Relaxed structures: amorphous Si83N17 at 2.395 g/cm³

A learned potential made each cell by melting and quenching, and DFT then relaxed it at 0 K.

A cell of the glass, at a fixed density (N18Si86), relaxed in r2SCAN+rVV10:
104
Lattice="12.2747 0 0 0 12.2747 0 0 0 12.2747" pbc="T T T"
N 2.764 11.025 0.234
N 5.171 0.56 0.429
Si 7.386 7.315 0.381
Si 3.452 0.326 0.497
N 2.029 3.136 0.562
Si 2.492 4.822 0.729
Si 6.914 4.889 0.733
Si 0.733 6.355 0.747
Si 9.002 3.753 1.265
N 4.273 8.099 1.303
Si 1.735 10.041 1.256
N 7.07 8.778 1.412
Si 8.254 10.069 1.47
Si 7.893 0.109 1.892
Si 5.83 1.146 2.006
N 2.961 0.82 2.074
Si 11.659 0.848 2.077
Si 2.062 2.32 2.108
Si 9.938 7.773 2.225
Si 2.732 8.124 2.166
Si 5.611 8.563 2.295
Si 5.919 3.613 2.425
Si 9.482 1.648 2.482
N 9.5 9.424 2.507
Si 3.812 4.626 2.644
N 0.46 2.089 2.693
Si 12.08 6.906 2.79
Si 0.111 11.08 2.918
N 8.827 6.747 3.101
N 2.817 3.352 3.265
Si 9.286 5.061 3.283
N 5.884 7.151 3.277
Si 4.073 0.216 3.381
Si 10.354 10.229 3.795
Si 4.754 10.165 3.876
Si 4.472 6.4 4.034
Si 11.507 5.012 4.099
Si 7.39 6.842 4.067
Si 0.162 2.919 4.232
Si 7.167 4.364 4.385
Si 0.752 7.825 4.733
Si 3.15 8.33 4.653
Si 9.327 1.357 4.815
Si 2.389 2.98 4.929
Si 0.778 11.892 5.022
Si 8.769 11.388 5.131
Si 2.801 0.726 5.343
Si 6.623 10.423 5.524
Si 11.167 8.985 5.627
Si 11.488 1.35 5.659
Si 5.424 5.301 5.845
Si 8.283 3.061 5.981
Si 0.329 5.918 6.034
Si 7.402 8.118 6.028
Si 3.668 3.942 6.598
Si 0.283 10.469 6.799
Si 3.443 7.729 6.982
Si 9.562 7.904 7.056
Si 2.309 5.648 7.31
Si 5.775 7.122 7.445
Si 6.851 2.009 7.498
Si 9.021 11.169 7.521
Si 6.787 11.924 7.525
Si 9.834 3.88 7.599
Si 10.881 5.985 7.58
Si 2.89 0.789 7.711
Si 11.418 1.956 8.026
Si 4.585 2.326 8
Si 2.058 9.349 8.018
Si 1.431 2.633 8.2
Si 11.165 11.752 8.269
Si 8.745 9.208 8.832
Si 3.134 11.147 9.035
N 7.333 2.661 9.09
Si 6.424 9.095 9.052
Si 8.262 4.135 9.33
Si 6.622 5.908 9.407
Si 5.503 11.196 9.435
Si 1.908 5.108 9.577
Si 12.119 6.366 9.555
Si 0.676 8.552 9.733
N 1.8 3.353 9.821
Si 5.818 2.463 10.022
Si 11.599 10.435 10.199
Si 10.706 2.09 10.467
Si 6.111 7.744 10.818
Si 5.598 4.51 11.031
Si 9.668 9.478 11.021
Si 1.986 11.631 11.044
Si 6.151 0.454 11.19
Si 3.561 5.608 11.184
N 10.026 0.66 11.313
N 12.231 1.913 11.268
Si 1.606 2.42 11.298
Si 9.679 4.021 11.272
N 0.271 11.449 11.276
N 2.539 0.973 11.425
Si 11.134 5.808 11.549
Si 3.956 7.808 11.864
Si 1.566 8.287 11.907
Si 8.49 12.249 11.888
Si 11.661 0.472 12.039
N 8.767 10.514 12.112
Si 9.662 7.456 12.189

A cell of the glass, at a fixed density (N16Si81), relaxed in r2SCAN+rVV10:
97
Lattice="12.0107 0 0 0 12.0107 0 0 0 12.0107" pbc="T T T"
Si 10.746 10.961 0.052
Si 6.302 0.444 0.232
Si 3.97 3.545 0.205
Si 2.902 11.377 0.308
Si 9.529 2.329 0.497
Si 0.974 6.98 0.521
N 1.13 8.732 0.634
Si 4.172 1.26 0.706
Si 9.518 8.998 0.807
Si 4.163 9.413 0.829
Si 6.378 6.932 0.905
Si 6.387 10.231 0.868
Si 7.777 5.115 1.11
Si 11.584 3.751 1.179
N 1.683 11.21 1.564
Si 9.965 5.608 1.687
Si 7.832 1.394 1.77
Si 0.109 12.008 1.759
Si 1.669 9.537 2.087
Si 1.195 5.297 2.266
Si 3.417 4.25 2.399
N 3.322 9.032 2.353
N 8.971 9.133 2.546
N 8.52 0.091 2.792
Si 7.108 3.556 2.766
Si 7.8 10.464 2.77
Si 3.729 1.91 2.9
Si 11.522 2.136 2.952
N 10.272 6.65 3.104
Si 6.002 7.008 3.239
N 0.605 9.399 3.496
Si 9.105 7.841 3.708
Si 4.393 8.739 3.708
Si 5.204 4.821 3.787
Si 0.041 11.031 3.825
Si 9.734 0.758 3.873
Si 11.766 6.233 3.987
N 7.587 6.964 4.032
Si 5.581 0.883 4.102
Si 9.041 3.588 4.192
Si 1.952 1.357 4.315
Si 5.924 10.518 4.259
N 0.53 2.415 4.448
N 1.422 11.752 4.608
N 10.581 11.459 4.704
Si 0.703 8.26 4.847
N 8.949 1.962 4.914
Si 7.799 5.679 5.245
Si 2.969 8.174 5.486
Si 10.459 5.023 5.564
Si 7.411 1.504 5.669
N 2.798 1.366 6.008
Si 4.261 4.427 6.011
Si 4.588 1.066 6.142
N 9.278 6.196 6.095
Si 9.418 7.98 6.091
Si 0.234 2.784 6.2
Si 1.786 11.823 6.314
Si 10.464 11.203 6.456
Si 5.328 10.919 6.563
Si 2.475 3.036 6.771
N 11.158 4.043 6.824
Si 11.388 9 6.813
Si 3.198 10.046 6.85
Si 5.813 2.865 6.972
Si 3.647 6.541 7.008
Si 8.322 11.931 7.235
Si 11.97 0.732 7.372
Si 7.643 8.447 7.647
Si 5.751 7.045 7.944
Si 6.74 10.539 8.369
Si 10.752 4.186 8.612
Si 2.212 7.327 8.848
Si 8.509 3.729 9.013
Si 0.008 8.162 9.033
Si 8.462 1.337 9.107
Si 2.807 2.64 9.077
Si 3.293 9.426 9.062
Si 5.15 2.29 9.154
Si 6.819 5.436 9.247
Si 1.177 0.963 9.327
Si 8.29 7.286 9.621
Si 10.521 6.461 9.664
Si 5.414 8.601 9.736
Si 6.446 0.458 9.877
Si 11.702 2.504 10.273
Si 1.998 10.98 10.255
Si 5.805 3.871 10.747
Si 10.033 0.87 10.808
Si 2.484 6.27 10.908
Si 2.061 3.957 10.963
Si 0.407 9.547 11.171
Si 8.088 3.704 11.334
N 0.435 3.451 11.585
Si 4.492 7.41 11.57
Si 7.537 8.556 11.618
Si 10.716 6.954 11.979

A cell of the glass, at a fixed density (N18Si85), relaxed in r2SCAN+rVV10:
103
Lattice="12.2315 0 0 0 12.2315 0 0 0 12.2315" pbc="T T T"
N 5.01 4.762 0.114
Si 9.925 0.521 0.217
Si 5.442 1.477 0.255
N 2.47 3.235 0.395
N 7.353 6.452 0.569
Si 2.975 7.234 0.634
Si 11.375 2.286 0.902
Si 8.609 10.807 1.145
Si 10.053 8.784 1.234
Si 6.182 5.294 1.254
Si 11.001 4.622 1.46
Si 8.706 6.78 1.66
Si 4.189 8.932 1.686
Si 2.561 12.184 1.657
Si 2.151 9.967 1.935
N 9.457 5.212 1.982
N 6.942 3.957 2.071
Si 0.64 1.12 2.232
Si 2.065 2.997 2.171
Si 5.952 2.48 2.363
N 5.396 6.115 2.557
Si 2.22 6.296 2.618
Si 0.575 4.738 2.913
N 5.439 8.865 2.928
Si 8.439 4.148 2.955
N 7.944 7.243 3.154
N 8.922 2.507 3.257
Si 6.22 7.398 3.331
Si 7.853 11.379 3.369
Si 10.948 9.039 3.474
Si 3.913 3.012 3.599
Si 4.155 5.362 3.573
Si 7.528 1.487 3.671
Si 4.085 12.054 3.673
Si 0.937 9.687 3.845
Si 5.711 10.316 3.894
Si 11.673 0.587 4.169
Si 1.512 7.556 4.405
Si 9.969 10.926 4.378
Si 10.176 2.301 4.488
N 8.556 4.935 4.566
Si 8.035 6.577 4.78
N 6.349 6.999 5.044
Si 2.385 11.18 5.027
Si 12.092 5.585 5.064
Si 9.973 4.413 5.515
Si 10.805 7.648 5.464
Si 1.157 0.847 5.745
Si 4.882 6.256 5.674
Si 6.873 1.846 5.927
Si 2.676 2.73 5.865
N 9.065 7.355 5.927
Si 5.1 0.378 5.974
Si 5.063 10.303 6.191
Si 2.781 7.093 6.26
N 3.271 10.284 6.261
Si 1.685 4.898 6.441
Si 9.111 1.618 6.474
Si 9.645 10.211 6.606
Si 8.424 8.299 7.322
Si 11.559 9.089 7.328
N 0.661 10.239 7.343
Si 3.789 1.381 7.634
Si 6.779 3.556 7.624
Si 9.152 3.666 7.632
N 2.38 8.076 7.65
Si 2.324 9.794 7.608
Si 0.215 11.959 7.556
Si 10.143 12.164 7.569
Si 5.298 5.333 7.755
Si 6.315 9.269 8
Si 1.359 4.542 8.712
Si 5.267 7.354 8.988
Si 5.303 2.367 9.124
N 2.942 10.497 9.095
Si 2.864 7.439 9.222
Si 3.617 4.77 9.419
Si 8.914 7.195 9.53
Si 11.163 8.052 9.495
Si 2.895 12.212 9.548
Si 9.397 11.743 9.65
Si 0.632 0.41 9.71
Si 0.232 2.694 9.653
Si 10.156 3.22 9.67
Si 7.199 10.894 9.721
Si 0.668 6.475 9.86
N 4.173 3.254 10.152
Si 10.118 5.387 10.44
Si 6.594 0.963 10.485
Si 3.166 9.397 10.456
Si 8.823 1.531 10.656
N 5.681 6.995 10.66
Si 11.279 11.428 11.042
Si 4.36 6.042 11.34
Si 7.212 7.447 11.349
Si 11.568 9.16 11.588
Si 0.857 3.323 11.82
Si 12.058 5.48 11.791
Si 7.089 9.815 11.777
Si 4.15 3.275 11.909
Si 3.809 12.207 11.899
Si 4.79 10.093 12.008
Si 1.585 9.006 12.144

A cell of the glass, at a fixed density (N16Si81), relaxed in r2SCAN+rVV10:
97
Lattice="12.0107 0 0 0 12.0107 0 0 0 12.0107" pbc="T T T"
Si 1.366 5.483 0.038
Si 3.248 8.202 0.054
Si 7.621 11.848 0.222
Si 10.086 3.237 0.31
Si 9.522 6.414 0.286
Si 2.525 11.99 0.704
Si 11.261 1.251 0.847
N 8.393 3.325 0.781
N 9.333 8.091 0.806
N 11.535 10.03 0.873
Si 7.813 4.992 1.03
Si 11.296 5.157 1.107
Si 1.435 1.952 1.18
Si 7.338 2.023 1.291
N 5.736 2.756 1.263
Si 4.711 9.45 1.443
Si 2.665 6.619 1.598
Si 4.845 5.952 1.842
Si 10.787 11.195 2.022
Si 8.466 10.73 2.145
Si 8.498 8.396 2.327
Si 5.336 3.834 2.628
Si 3.37 11.099 2.622
Si 6.048 7.858 2.733
N 7.704 1.581 2.943
Si 7.375 4.747 3.432
Si 11.599 5.738 3.418
Si 1.596 2.121 3.486
Si 7.273 0.026 3.638
Si 1.766 6.802 3.723
Si 3.667 3.163 4.039
Si 4.97 11.86 4.038
Si 9.865 7.323 4.137
Si 8.191 2.732 4.184
Si 1.623 11.768 4.247
Si 11.407 10.943 4.281
Si 11.955 3.58 4.472
Si 3.027 5.22 4.926
Si 8.032 6.252 5.15
Si 6.132 7.612 5.203
Si 4.521 1.636 5.544
Si 10.048 2.803 5.542
Si 2.636 8.263 5.509
Si 4.381 10.077 5.462
Si 10.28 0.505 5.613
Si 10.82 8.971 5.641
Si 7.926 11.882 5.909
Si 6.776 2.242 6.063
Si 1.325 4.311 6.184
Si 4.218 6.657 6.319
Si 2.328 11.905 6.52
Si 6.536 9.588 6.588
N 3.154 1.419 6.682
N 3.662 10.846 6.846
Si 0.758 8.297 7.106
Si 8.93 9.3 7.147
Si 8.183 5.771 7.446
Si 0.233 5.955 7.387
Si 2.726 2.897 7.487
Si 11.408 0.238 7.628
Si 6.846 3.88 7.73
N 1.051 11.534 7.673
Si 7.344 0.585 8.126
N 5.734 9.695 8.187
Si 4.58 11.013 8.284
Si 4.664 3.712 8.478
Si 10.26 5.315 8.491
Si 9.334 11.19 8.47
N 5.667 0.373 8.633
Si 3.93 5.937 8.631
Si 8.164 7.774 8.828
N 1.148 8.901 8.755
Si 1.655 5.457 9.111
Si 1.568 10.626 9.094
Si 11.573 1.981 9.162
Si 7.709 2.508 9.412
Si 1.612 3.09 9.523
N 3.274 11.018 9.452
Si 6.244 8.924 9.7
Si 5.214 1.746 9.852
Si 9.892 3.364 9.878
Si 9.954 6.988 10.099
Si 0.8 8.07 10.305
Si 4.782 7.21 10.449
N 1.233 6.396 10.523
N 0.59 11.101 10.454
Si 11.349 0.295 10.729
N 11.116 8.215 10.682
Si 9.321 11.085 10.8
Si 3.945 11.902 10.851
N 1.77 8.938 11.46
Si 5.79 10.542 11.602
Si 2.486 3.42 11.702
Si 4.957 3.272 11.752
Si 5.802 5.495 11.776
Si 10.334 9.209 11.888
Si 1.012 10.39 12.002

A cell of the glass, at a fixed density (N18Si85), relaxed in r2SCAN+rVV10:
103
Lattice="12.2315 0 0 0 12.2315 0 0 0 12.2315" pbc="T T T"
Si 8.663 3.375 0.402
N 3.901 3.986 0.51
Si 11.313 8.969 0.526
Si 3.443 2.302 0.571
Si 10.391 6.853 0.589
Si 11.997 5.101 0.669
Si 5.71 0.244 0.786
Si 8.056 1.065 0.813
Si 6.059 6.954 0.976
Si 0.99 0.719 1.076
Si 1.843 10.848 1.377
N 4.61 1.397 1.544
N 2.003 2.087 1.476
Si 7.554 5.138 1.482
Si 7.15 8.95 1.498
Si 10.685 3.388 1.6
Si 2.113 7.63 1.928
Si 5.562 10.547 2.107
Si 3.969 4.603 2.211
Si 1.13 5.547 2.434
Si 4.271 6.881 2.449
Si 11.516 1.369 2.545
Si 9.266 6.315 2.512
Si 12.065 10.032 2.481
N 2.338 4.373 2.823
Si 3.388 9.992 2.769
Si 1.872 2.715 3.051
N 5.107 3.598 3.128
Si 8.459 0.432 3.177
Si 4.616 1.926 3.246
Si 6.734 4.203 3.407
Si 10.725 4.839 3.519
Si 8.105 7.992 3.534
N 0.394 2.179 3.703
Si 10.504 11.52 3.696
N 0.084 5.525 3.84
Si 6.437 11.641 3.931
Si 1.082 8.571 3.966
N 3.101 2.14 4.104
N 5.486 0.885 4.293
Si 8.074 2.482 4.499
Si 6.757 6.284 4.678
Si 4.552 7.013 4.808
Si 9.496 9.347 4.84
Si 2.636 10.134 4.944
Si 0.882 6.398 5.097
Si 10.142 3.391 5.2
Si 12.204 2.116 5.389
Si 3.024 2.99 5.629
Si 11.533 8.485 5.632
Si 3.032 5.439 5.725
Si 11.358 12.149 5.884
Si 5.631 1.333 5.952
N 7.076 2.338 6.003
Si 6.194 10.622 6.073
Si 4.31 9.019 6.163
Si 0.643 10.391 6.206
N 1.367 2.828 6.262
N 11.983 6.891 6.323
N 4.318 2.297 6.59
Si 8.263 9.801 6.772
Si 7.433 5.893 6.895
N 5.891 12.144 6.941
Si 9.466 4.63 6.999
Si 7.162 3.434 7.349
Si 11.286 6.006 7.629
Si 9.876 11.368 7.669
Si 0.899 3.242 7.925
Si 3.53 5.966 7.964
Si 8.115 7.871 8.097
Si 4.685 2.803 8.242
Si 11.354 1.695 8.257
N 12.2 4.696 8.288
Si 3.284 8.372 8.312
Si 1.248 9.853 8.397
Si 6.288 0.129 8.638
Si 5.782 5.142 8.599
Si 9.118 2.952 8.657
Si 10.282 7.591 8.991
Si 8.619 0.642 9.063
Si 11.124 9.816 9.093
N 5.136 1.391 9.159
Si 2.927 4.015 9.197
Si 2.239 11.445 9.779
Si 11.89 4.444 10.063
Si 4.093 0.631 10.339
Si 7.273 7.641 10.298
Si 4.331 8.95 10.427
Si 11.655 2.057 10.502
Si 5.958 10.759 10.471
Si 9.507 4.246 10.566
Si 9.224 6.528 10.815
Si 1.377 0.957 11.034
Si 5.133 6.842 11.061
N 3.044 1.666 11.245
Si 1.213 5.802 11.215
Si 10.164 10.4 11.212
Si 9.688 0.531 11.277
Si 3.47 4.949 11.319
N 5.199 12.068 11.406
Si 7.855 9.652 11.466
Si 2.491 9.901 11.52
Si 1.131 8.082 11.992

A cell of the glass, at a fixed density (N16Si81), relaxed in r2SCAN+rVV10:
97
Lattice="12.0107 0 0 0 12.0107 0 0 0 12.0107" pbc="T T T"
Si 4.392 2.369 0.013
N 8.036 3.244 0.059
Si 8.431 10.555 0.122
Si 2.244 5.888 0.19
Si 6.625 11.979 0.276
Si 4.535 9.562 0.483
Si 2.264 2.287 0.947
Si 10.12 5.674 0.856
Si 8.012 1.729 0.959
N 6.002 5.199 1.094
Si 7.42 4.245 1.279
Si 6.008 6.851 1.717
Si 1.238 7.657 1.673
Si 2.756 0.144 1.845
N 8.706 5.215 1.892
Si 9.98 0.843 1.999
Si 1.874 4.385 1.994
Si 11.971 9.818 1.986
Si 5.09 11.934 2.09
Si 3.406 8.328 2.214
Si 9.648 10.506 2.17
Si 5.347 2.269 2.276
N 7.133 2.723 2.291
N 4.397 6.89 2.413
Si 11.61 6.236 2.533
N 7.225 7.298 2.871
Si 3.532 5.561 3.268
Si 8.322 6.018 3.439
Si 11.981 3.937 3.484
Si 1.26 11.406 3.494
N 3.569 9.324 3.615
Si 5.08 10.23 3.681
Si 10.146 2.376 3.781
Si 7.774 2.61 4.011
Si 4.716 3.675 4.056
Si 6.67 8.461 4.089
Si 8.434 10.015 4.126
Si 1.055 1.754 4.215
Si 10.42 6.956 4.335
Si 6.866 4.662 4.915
N 1.597 10.527 4.995
Si 2.824 9.288 5.17
N 8.275 11.412 5.165
Si 7.077 0.663 5.34
Si 3.015 2.589 5.356
Si 3.159 6.385 5.433
N 11.577 6.492 5.635
Si 5.565 6.85 5.563
N 2.075 7.775 5.611
Si 11.258 1.434 5.678
Si 11.967 4.785 5.734
Si 9.968 8.75 5.727
Si 5.126 11.378 5.74
N 11.028 11.694 5.811
Si 0.377 10.715 6.226
Si 9.516 10.985 6.237
N 11.637 9.126 6.326
Si 2.168 4.489 6.497
Si 0.552 7.661 6.465
Si 3.657 0.844 6.829
Si 7.956 3.948 6.918
Si 4.518 9.427 6.983
Si 10.284 4.287 7.331
Si 7.357 1.742 7.401
Si 8.616 7.823 7.49
Si 6.171 7.674 7.626
Si 10.908 2.121 7.945
N 9.206 11.018 7.931
Si 1.795 11.749 7.906
Si 5.232 1.743 8.454
Si 9.115 0.659 8.56
Si 2.814 9.647 8.684
Si 2.149 3.923 8.766
Si 9.613 6.108 8.805
Si 1.004 7.745 8.889
Si 9.251 9.545 8.91
Si 0.981 1.815 9.048
Si 7.768 4.733 9.101
Si 5.725 5.896 9.18
Si 4.44 3.85 9.296
Si 11.264 8.878 10.102
Si 1.041 5.552 10.158
Si 3.847 10.663 10.52
Si 5.152 0.612 10.569
Si 8.928 3.207 10.582
N 5.28 6.517 10.749
Si 9.154 0.586 10.826
Si 8.02 8.713 10.82
Si 9.841 7.193 10.967
N 4.671 3.797 11.054
Si 11.137 4.224 11.184
Si 0.547 2.294 11.35
Si 5.917 7.916 11.596
Si 12.003 10.44 11.747
Si 4.689 5.314 11.858
Si 2.159 11.12 11.89
Si 11.152 0.609 11.955
